Relaxed point defects in NbPd2Pt (I-4m2)

Each is one defect in a periodic cell, named by the atoms that it adds and removes. Nearby atoms may have rearranged, and its site needn't be the most stable one. Unless it was free, the lattice is the bulk crystal's, which may come from another functional.

One Nb vacancy (Nb15Pd32Pt16), relaxed in r2SCAN:
63
Lattice="7.8639 7.8639 0 0 -7.8639 7.9541 15.7278 -15.7278 15.9083" pbc="T T T"
Pd 1.935 1.935 0
Nb 3.932 3.932 0
Pd 5.928 5.928 0
Pd 3.939 1.969 1.987
Pd 3.932 -3.932 3.977
Nb 1.965 -1.956 3.957
Nb 5.908 -1.965 3.997
Pd 3.954 0 3.983
Pd 7.864 0 3.984
Nb 9.819 1.965 3.997
Pt 7.864 -1.991 5.912
Pt 7.864 1.991 5.912
Pt 3.921 -5.9 5.97
Pd 5.895 -3.939 5.967
Pt 3.943 -1.964 5.97
Pd 5.93 0 5.955
Pd 9.798 0 5.955
Nb 11.766 0 7.948
Nb 7.864 -7.864 7.954
Pd 5.899 -5.899 7.954
Pd 9.829 -5.899 7.954
Nb 7.864 -3.902 7.961
Nb 11.796 -3.932 7.954
Pd 13.763 -1.965 7.954
Pd 9.799 -1.935 7.954
Pt 5.901 -7.864 9.94
Pt 9.827 -7.864 9.94
Pd 7.864 -5.893 9.943
Pd 11.789 -5.895 9.941
Pt 9.828 -3.921 9.938
Pt 13.763 -3.943 9.938
Pd 11.803 -1.969 9.941
Pd 15.728 -1.971 9.943
Pd 11.796 -11.796 11.931
Pd 11.774 -7.864 11.937
Nb 13.762 -5.908 11.911
Pd 15.728 -3.954 11.925
Nb 9.819 -9.829 11.951
Pt 11.806 -13.763 13.924
Pd 9.833 -11.803 13.921
Pd 13.759 -11.789 13.921
Pt 11.785 -9.828 13.924
Pt 15.728 -9.827 13.922
Pd 13.757 -7.864 13.919
Pd 17.699 -7.864 13.919
Pt 15.728 -5.901 13.922
Pd 13.792 -13.792 15.908
Nb 15.728 -11.826 15.915
Pd 17.693 -9.829 15.908
Nb 19.69 -7.864 15.902
Pd 15.728 -17.662 17.908
Pd 15.728 -13.794 17.908
Pt 17.692 -11.806 17.892
Pt 21.627 -11.785 17.892
Pd 19.653 -9.833 17.895
Pt 13.737 -15.728 17.951
Pt 17.719 -15.728 17.951
Pd 15.728 -19.638 19.879
Nb 13.762 -17.683 19.865
Pd 15.728 -15.728 19.878
Nb 17.693 -13.772 19.865
Nb 21.636 -13.762 19.905
Pd 17.696 -19.653 21.875

One Pd vacancy (Nb16Pd31Pt16), relaxed in r2SCAN:
63
Lattice="7.8639 7.8639 0 0 -7.8639 7.9541 15.7278 -15.7278 15.9083" pbc="T T T"
Pd 1.966 1.958 0.005
Nb 3.932 3.932 0
Pd 3.931 1.962 1.988
Pt 5.901 3.934 1.988
Pd 0 -3.93 3.976
Pd 3.932 -3.932 3.977
Nb 5.897 -1.967 3.977
Pd 7.864 0 3.977
Nb 9.831 1.967 3.977
Pd 5.902 -3.933 5.966
Pt 7.864 -1.967 5.969
Pd 5.898 0 5.966
Pd 9.83 0 5.966
Pt 11.798 1.963 5.966
Pd 5.906 -5.898 7.949
Nb 3.931 -7.864 7.956
Nb 7.864 -3.933 7.952
Nb 11.796 -3.932 7.954
Pd 9.83 -1.958 7.959
Pd 3.931 -9.826 9.942
Pd 7.864 -9.83 9.943
Pt 5.896 -7.864 9.939
Pt 9.831 -7.864 9.939
Pd 7.864 -5.898 9.943
Pd 11.796 -5.902 9.942
Pt 9.827 -3.93 9.942
Pt 13.765 -3.934 9.942
Pd 11.796 -11.796 11.931
Nb 9.831 -9.831 11.931
Nb 13.789 -9.803 11.931
Pd 11.797 -7.864 11.932
Nb 13.789 -5.925 11.931
Nb 17.667 -5.925 11.931
Pd 15.728 -3.934 11.93
Pd 9.826 -11.796 13.92
Pd 13.765 -11.795 13.92
Pt 11.798 -9.827 13.92
Pt 15.728 -9.791 13.867
Pd 13.789 -7.864 13.89
Pd 17.667 -7.864 13.89
Pt 15.728 -5.937 13.867
Pt 19.658 -5.901 13.92
Nb 11.797 -15.728 15.91
Nb 15.728 -15.728 15.931
Pd 9.822 -13.761 15.903
Pd 13.761 -13.77 15.914
Nb 15.728 -11.795 15.906
Pd 13.77 -9.83 15.903
Pd 17.686 -9.83 15.903
Pd 21.625 -9.822 15.914
Nb 15.728 -7.864 15.886
Pd 11.796 -17.69 17.896
Pd 15.728 -17.667 17.926
Pt 13.801 -15.728 17.949
Pt 17.655 -15.728 17.949
Pd 15.728 -13.789 17.926
Pt 17.691 -11.798 17.896
Nb 17.667 -17.667 19.885
Pd 19.658 -15.728 19.886
Nb 21.624 -13.76 19.885
Pt 15.728 -21.624 21.878
Pd 17.69 -19.659 21.874
Pt 19.658 -17.691 21.875

One Pt vacancy (Nb16Pd32Pt15), relaxed in r2SCAN:
63
Lattice="7.8639 7.8639 0 0 -7.8639 7.9541 15.7278 -15.7278 15.9083" pbc="T T T"
Pt 5.898 3.925 1.982
Pd 7.864 5.892 1.978
Pd 0 -3.932 3.979
Pd 3.927 -3.93 3.978
Pd 3.937 -0.002 3.978
Pd 7.864 0 3.979
Nb 9.833 1.966 3.98
Pt 7.864 -1.995 5.941
Pt 0 -5.898 5.966
Pt 3.961 -5.898 5.99
Pd 5.928 -3.962 5.966
Pd 1.967 -3.931 5.966
Pt 3.932 -1.966 5.966
Pd 5.897 -0.001 5.966
Pd 9.831 -0.001 5.966
Pd 6.005 -5.898 7.914
Pd 9.723 -5.898 7.914
Nb 7.864 -3.923 7.948
Nb 3.944 -7.858 7.951
Pd 1.966 -5.898 7.952
Nb 3.944 -3.938 7.951
Pd 9.832 -1.961 7.953
Nb 7.864 -0.003 7.951
Pd 3.932 -9.83 9.943
Pt 5.898 -7.857 9.936
Pt 9.83 -7.857 9.936
Pt 9.83 -3.938 9.936
Pt 13.768 -3.932 9.95
Pd 15.728 -1.96 9.933
Pd 7.864 -5.898 9.952
Pd 11.802 -5.898 9.953
Pd 11.8 -11.794 11.933
Nb 5.904 -9.841 11.935
Nb 9.824 -9.841 11.935
Nb 13.768 -9.818 11.935
Pd 11.791 -7.866 11.933
Nb 13.753 -5.898 11.937
Nb 17.703 -5.898 11.937
Pd 15.728 -7.757 11.971
Pd 15.728 -4.039 11.971
Pt 11.767 -13.762 13.944
Pd 9.8 -11.826 13.92
Pd 13.761 -11.795 13.92
Pt 11.796 -9.83 13.92
Pt 15.728 -9.801 13.896
Pd 13.792 -7.834 13.92
Pd 17.664 -7.834 13.92
Nb 11.784 -15.722 15.905
Pd 13.762 -13.762 15.906
Nb 11.784 -11.802 15.905
Nb 15.728 -11.793 15.905
Pd 13.76 -9.834 15.907
Pd 17.696 -9.834 15.907
Pd 21.624 -9.825 15.907
Nb 15.728 -7.873 15.902
Pd 11.796 -17.694 17.897
Pt 13.768 -15.727 17.904
Pt 17.687 -15.727 17.904
Pd 15.728 -13.762 17.887
Pd 19.654 -13.762 17.907
Pt 17.687 -11.796 17.904
Nb 17.688 -17.682 19.889
Nb 21.622 -13.762 19.889
